Relaxed structures from a DFT study of Nb in place of Ta at the 180° domain wall on (11-20) in R3c LiTaO3

They can include metastable forms and reference structures, such as a clean host or a free molecule. Learned potentials proposed many of the starting structures, and made any amorphous part.

The defect with the wall at one place (Li44NbO132Ta43), relaxed in r2SCAN+rVV10:
220
Lattice="9.1771 2.954 0 -9.1771 5.908 0 4.5895 1.4774 28.1555" pbc="T T T"
O -1.553 2.267 0.306
O 3.029 4.876 0.338
O -6.142 5.221 0.306
O -1.559 7.83 0.338
O 3.127 2.047 0.646
O -1.461 5.001 0.646
Ta 1.844 0.616 1.283
Ta -2.745 3.57 1.283
Li 0.227 3.586 1.307
Ta 4.133 3.581 1.275
Li 7.084 3.583 1.305
Li -4.361 6.54 1.307
Ta -0.456 6.535 1.276
Li 2.495 6.538 1.306
O 5.421 5 1.933
O 0.832 7.953 1.933
O 5.415 2.293 2.216
O 0.827 5.247 2.216
O 0.837 1.936 2.269
O -3.751 4.89 2.27
O -1.451 3.397 2.836
O -6.04 6.351 2.836
O 3.14 3.765 2.934
O -1.449 6.719 2.934
O 7.724 3.514 3.19
O 3.135 6.468 3.191
Ta -0.481 2.065 3.841
Li 2.511 2.087 3.839
Ta 6.399 2.066 3.847
Ta -5.07 5.019 3.841
Li -2.078 5.042 3.838
Ta 1.811 5.02 3.847
Li 4.788 5.018 3.844
Li 0.2 7.972 3.843
O 0.845 3.506 4.496
O -3.743 6.46 4.496
O 0.849 0.799 4.751
O 5.447 3.402 4.847
O -3.74 3.753 4.751
O 0.858 6.357 4.846
O 3.149 4.883 5.409
O -1.44 7.838 5.408
O -1.444 2.281 5.482
O -6.033 5.236 5.483
O 3.144 2.032 5.748
O -1.445 4.986 5.747
Ta 1.807 0.598 6.402
Ta -2.782 3.552 6.402
Li 0.198 3.554 6.401
Ta 4.103 3.551 6.4
Li 7.077 3.554 6.397
Li -4.39 6.509 6.402
Ta -0.487 6.506 6.398
Li 2.49 6.508 6.395
O 5.441 4.987 7.053
O 0.852 7.942 7.053
O 5.441 2.276 7.315
O 0.851 5.23 7.312
O 0.852 1.927 7.396
O -3.737 4.88 7.396
O -1.442 3.403 7.962
O 3.146 3.754 8.044
O -6.031 6.357 7.962
O -1.444 6.707 8.043
O 7.735 3.51 8.304
O 3.147 6.464 8.303
Ta -0.488 2.074 8.957
Li 2.494 2.078 8.957
Ta 6.397 2.074 8.961
Ta -5.077 5.028 8.957
Li -2.096 5.03 8.956
Ta 1.805 5.03 8.958
Li 4.782 5.031 8.961
Li 0.194 7.984 8.964
O 0.849 3.51 9.61
O -3.74 6.463 9.611
O 10.029 3.76 9.876
O 0.857 6.361 9.948
O 5.439 6.714 9.876
O 5.443 3.407 9.951
O 3.152 4.881 10.51
O -1.436 7.833 10.51
O 7.731 5.228 10.607
O 3.143 8.184 10.607
O 3.142 2.031 10.862
O -1.448 4.982 10.86
Ta 4.102 3.547 11.509
Li 7.082 3.534 11.521
Ta 10.991 3.542 11.518
Li 0.218 3.566 11.52
Li -4.372 6.517 11.521
Ta -0.487 6.497 11.516
Li 2.484 6.493 11.512
Ta 6.405 6.495 11.518
O 5.429 4.991 12.167
O 0.841 7.946 12.167
O 5.437 2.288 12.426
O 0.849 5.241 12.421
O 0.848 1.924 12.523
O -3.742 4.876 12.524
O -1.455 3.415 13.087
O 3.123 3.77 13.143
O -6.041 6.369 13.086
O -1.462 6.721 13.14
O 7.721 3.523 13.419
O 3.126 6.474 13.419
Li 2.513 2.107 14.05
Li -2.066 5.068 14.048
Nb 6.403 2.1 14.092
Ta 1.83 5.048 14.085
Ta 8.718 5.035 14.068
Li 4.784 5.059 14.052
Li 0.168 8.011 14.052
Ta 4.13 7.987 14.066
O 0.833 3.524 14.714
O -3.756 6.48 14.715
O 5.323 3.407 15.022
O 0.737 6.354 15.018
O 9.919 3.745 15.051
O 5.329 6.699 15.051
O 3.054 4.855 15.661
O 7.646 5.197 15.694
O -1.531 7.807 15.659
O 3.06 8.152 15.692
O 2.961 2.118 16.002
O -1.63 5.073 16.001
Ta 4.236 3.553 16.648
Ta -0.345 6.505 16.638
Ta 6.544 6.492 16.63
Ta 1.955 9.445 16.629
Li 1.265 3.532 16.665
Li 8.178 3.535 16.662
Li -3.311 6.488 16.669
Li 3.593 6.491 16.662
O 5.255 5.076 17.291
O 0.669 8.029 17.29
O 5.25 2.231 17.625
O 9.852 4.825 17.575
O 0.66 5.183 17.625
O 5.262 7.78 17.574
O 2.946 3.723 18.192
O -1.641 6.679 18.189
O 7.538 6.309 18.291
O 2.949 9.262 18.291
O 7.541 3.608 18.548
O 2.953 6.561 18.548
Li 3.575 2.078 19.196
Li -1.014 5.035 19.193
Ta 1.974 5.06 19.2
Li 5.884 5.055 19.2
Ta 8.865 5.055 19.203
Ta -2.611 8.011 19.198
Li 1.296 8.011 19.2
Ta 4.276 8.009 19.202
O 0.655 3.613 19.854
O -3.934 6.567 19.853
O 5.236 3.367 20.105
O 0.647 6.322 20.105
O 9.819 3.718 20.208
O 5.231 6.672 20.207
O 2.945 4.841 20.834
O 7.53 5.189 20.769
O -1.643 7.794 20.835
O 2.942 8.143 20.769
O 2.943 2.131 21.102
O -1.645 5.084 21.102
Li 1.307 3.562 21.762
Ta 4.277 3.567 21.76
Li 8.191 3.564 21.752
Li -3.282 6.518 21.761
Ta -0.312 6.521 21.762
Li 3.603 6.518 21.752
Ta 6.572 6.521 21.754
Ta 1.984 9.474 21.754
O 5.237 5.084 22.411
O 0.649 8.038 22.411
O 5.236 2.235 22.744
O 9.829 4.839 22.679
O 0.648 5.189 22.744
O 5.241 7.794 22.679
O 2.936 3.718 23.306
O -1.652 6.672 23.306
O 7.531 6.32 23.408
O 2.943 9.275 23.409
O 7.539 3.612 23.659
O 2.95 6.566 23.659
Li 3.589 2.101 24.314
Li 5.872 5.036 24.319
Li -0.999 5.054 24.314
Ta 1.983 5.056 24.311
Ta 8.862 5.057 24.316
Ta -2.607 8.011 24.311
Li 1.283 7.989 24.32
Ta 4.274 8.011 24.316
O 0.659 3.607 24.965
O -3.929 6.561 24.966
O 5.243 3.354 25.221
O 0.654 6.308 25.221
O 9.831 3.723 25.323
O 5.243 6.677 25.322
O 2.968 4.826 25.939
O 7.544 5.182 25.888
O -1.62 7.78 25.939
O 2.955 8.136 25.888
O 12.139 5.074 26.223
O 7.55 8.028 26.223
Li 8.157 3.535 26.849
Li 3.568 6.489 26.85
Li 1.296 3.534 26.851
Ta 4.249 3.538 26.883
Li -3.292 6.488 26.852
Ta -0.34 6.493 26.882
Ta 6.538 6.504 26.873
Ta 1.95 9.458 26.873
O 5.255 5.071 27.511
O 0.666 8.025 27.511
O 5.352 2.243 27.818
O 0.764 5.197 27.818
O 9.936 4.852 27.851
O 5.347 7.806 27.85

The defect with the wall at one place (Li44NbO132Ta43), relaxed in r2SCAN+rVV10:
220
Lattice="9.1771 2.954 0 -9.1771 5.908 0 4.5895 1.4774 28.1555" pbc="T T T"
O -1.554 2.267 0.307
O 3.03 4.876 0.336
O -6.143 5.222 0.307
O -1.558 7.83 0.336
O 3.127 2.048 0.645
O -1.462 5.002 0.646
Ta 1.841 0.616 1.282
Ta -2.748 3.57 1.282
Li 0.224 3.585 1.306
Ta 4.132 3.581 1.275
Li 7.085 3.584 1.305
Li -4.364 6.539 1.306
Ta -0.457 6.535 1.276
Li 2.496 6.538 1.305
O 5.419 5 1.933
O 0.831 7.953 1.933
O 5.414 2.293 2.216
O 0.826 5.247 2.216
O 0.837 1.937 2.27
O -3.751 4.891 2.27
O -1.451 3.398 2.836
O -6.04 6.352 2.836
O 3.139 3.766 2.934
O -1.449 6.72 2.934
O 7.722 3.514 3.191
O 3.134 6.468 3.192
Ta -0.482 2.066 3.84
Li 2.509 2.087 3.838
Ta 6.397 2.067 3.846
Ta -5.071 5.02 3.84
Li -2.08 5.042 3.837
Ta 1.81 5.021 3.847
Li 4.788 5.019 3.844
Li 0.2 7.974 3.842
O 0.845 3.507 4.497
O -3.744 6.461 4.497
O 0.849 0.798 4.75
O 5.444 3.402 4.848
O -3.74 3.753 4.75
O 0.855 6.357 4.848
O 3.146 4.885 5.411
O -1.443 7.841 5.411
O -1.443 2.282 5.482
O -6.033 5.236 5.482
O 3.143 2.034 5.748
O -1.446 4.989 5.747
Ta 1.806 0.599 6.401
Ta -2.782 3.554 6.401
Li 0.192 3.552 6.401
Ta 4.1 3.554 6.4
Li 7.075 3.559 6.398
Li -4.395 6.508 6.403
Ta -0.489 6.509 6.397
Li 2.489 6.512 6.396
O 5.443 4.986 7.052
O 0.853 7.94 7.053
O 5.437 2.277 7.319
O 0.846 5.229 7.315
O 0.853 1.927 7.393
O -3.736 4.881 7.393
O -1.44 3.402 7.958
O 3.149 3.756 8.05
O -6.028 6.356 7.958
O -1.441 6.709 8.048
O 7.734 3.507 8.307
O 3.145 6.46 8.306
Ta -0.489 2.073 8.958
Li 2.496 2.076 8.958
Ta 6.394 2.073 8.96
Ta -5.078 5.027 8.958
Li -2.092 5.029 8.958
Ta 1.8 5.03 8.956
Li 4.791 5.031 8.956
Li 0.202 7.984 8.962
O 0.851 3.507 9.61
O -3.738 6.461 9.61
O 10.033 3.756 9.869
O 5.443 6.709 9.87
O 5.443 3.403 9.96
O 0.856 6.357 9.957
O 3.145 4.884 10.524
O -1.442 7.835 10.525
O 7.731 5.23 10.599
O 3.144 8.185 10.599
O 3.15 2.034 10.864
O -1.441 4.986 10.863
Li 0.196 3.558 11.52
Ta 4.097 3.561 11.51
Li 7.083 3.551 11.518
Ta 10.985 3.554 11.52
Li -4.398 6.506 11.517
Ta -0.492 6.508 11.521
Li 2.477 6.509 11.512
Ta 6.398 6.508 11.519
O 5.44 4.986 12.169
O 0.851 7.942 12.168
O 5.441 2.277 12.436
O 0.854 5.234 12.433
O 0.857 1.935 12.506
O -3.734 4.886 12.509
O -1.436 3.403 13.068
O -6.021 6.357 13.068
O 3.148 3.752 13.167
O -1.438 6.702 13.168
O 7.735 3.508 13.413
O 3.139 6.459 13.414
Li 2.494 2.063 14.073
Nb 6.375 2.063 14.077
Li -2.087 5.023 14.071
Ta 1.808 5.012 14.078
Li 4.801 5.038 14.077
Ta 8.689 5.012 14.066
Li 0.187 7.994 14.077
Ta 4.099 7.963 14.064
O 0.841 3.513 14.728
O -3.747 6.47 14.731
O 10.024 3.766 14.981
O 5.433 6.721 14.981
O 5.435 3.4 15.08
O 0.846 6.351 15.08
O 3.135 4.891 15.644
O -1.448 7.848 15.648
O 7.708 5.246 15.699
O 3.123 8.202 15.698
O 3.129 2.046 15.982
O -1.462 4.999 15.982
Li 0.202 3.584 16.61
Ta 4.129 3.571 16.644
Li 7.105 3.58 16.603
Ta 11.015 3.578 16.638
Li -4.393 6.54 16.618
Ta -0.456 6.527 16.628
Li 2.515 6.538 16.609
Ta 6.428 6.532 16.639
O 5.421 5.002 17.27
O 0.839 7.954 17.271
O 5.331 2.269 17.607
O 9.915 4.875 17.579
O 0.743 5.221 17.609
O 5.326 7.829 17.579
O 7.641 6.329 18.221
O 3.057 9.284 18.22
O 3.054 3.72 18.255
O -1.531 6.675 18.251
O 7.549 3.596 18.56
O 2.961 6.549 18.561
Li 3.59 2.057 19.224
Li -1.003 5.014 19.218
Ta 1.944 5.022 19.192
Li 5.859 5.01 19.222
Ta 8.831 5.026 19.196
Ta -2.636 7.97 19.19
Li 1.269 7.966 19.223
Ta 4.243 7.98 19.196
O 0.667 3.595 19.85
O -3.919 6.55 19.847
O 5.259 3.348 20.129
O 0.671 6.304 20.131
O 9.838 3.705 20.187
O 5.25 6.659 20.188
O 2.951 4.833 20.846
O 7.539 5.199 20.752
O -1.637 7.787 20.846
O 2.951 8.153 20.752
O 2.952 2.126 21.104
O -1.636 5.08 21.104
Li 1.302 3.574 21.761
Ta 4.272 3.579 21.762
Li 8.169 3.558 21.751
Li -3.289 6.529 21.76
Ta -0.318 6.532 21.766
Li 3.579 6.51 21.75
Ta 6.566 6.532 21.753
Ta 1.977 9.486 21.754
O 5.247 5.086 22.413
O 0.658 8.04 22.414
O 9.829 4.838 22.67
O 5.241 7.793 22.67
O 5.231 2.236 22.756
O 0.642 5.19 22.756
O 2.937 3.712 23.315
O -1.652 6.666 23.316
O 7.535 6.316 23.401
O 2.947 9.27 23.401
O 7.541 3.609 23.658
O 2.952 6.563 23.658
Li 3.595 2.098 24.31
Li 5.875 5.034 24.32
Li -0.993 5.051 24.311
Ta 1.979 5.055 24.308
Ta 8.86 5.055 24.317
Ta -2.612 8.01 24.308
Li 1.287 7.988 24.321
Ta 4.272 8.009 24.317
O 0.658 3.603 24.967
O -3.931 6.557 24.967
O 5.246 3.356 25.226
O 0.657 6.31 25.226
O 9.834 3.722 25.318
O 5.245 6.676 25.318
O 2.965 4.825 25.942
O 7.544 5.183 25.883
O -1.624 7.779 25.941
O 2.956 8.137 25.883
O 12.14 5.073 26.222
O 7.551 8.027 26.222
Li 8.15 3.534 26.849
Li 3.562 6.488 26.85
Li 1.295 3.539 26.851
Ta 4.246 3.542 26.881
Li -3.293 6.493 26.851
Ta -0.343 6.496 26.88
Ta 6.537 6.506 26.873
Ta 1.949 9.46 26.873
O 5.255 5.073 27.511
O 0.666 8.027 27.511
O 5.35 2.244 27.82
O 9.936 4.853 27.849
O 0.761 5.199 27.82
O 5.347 7.807 27.849
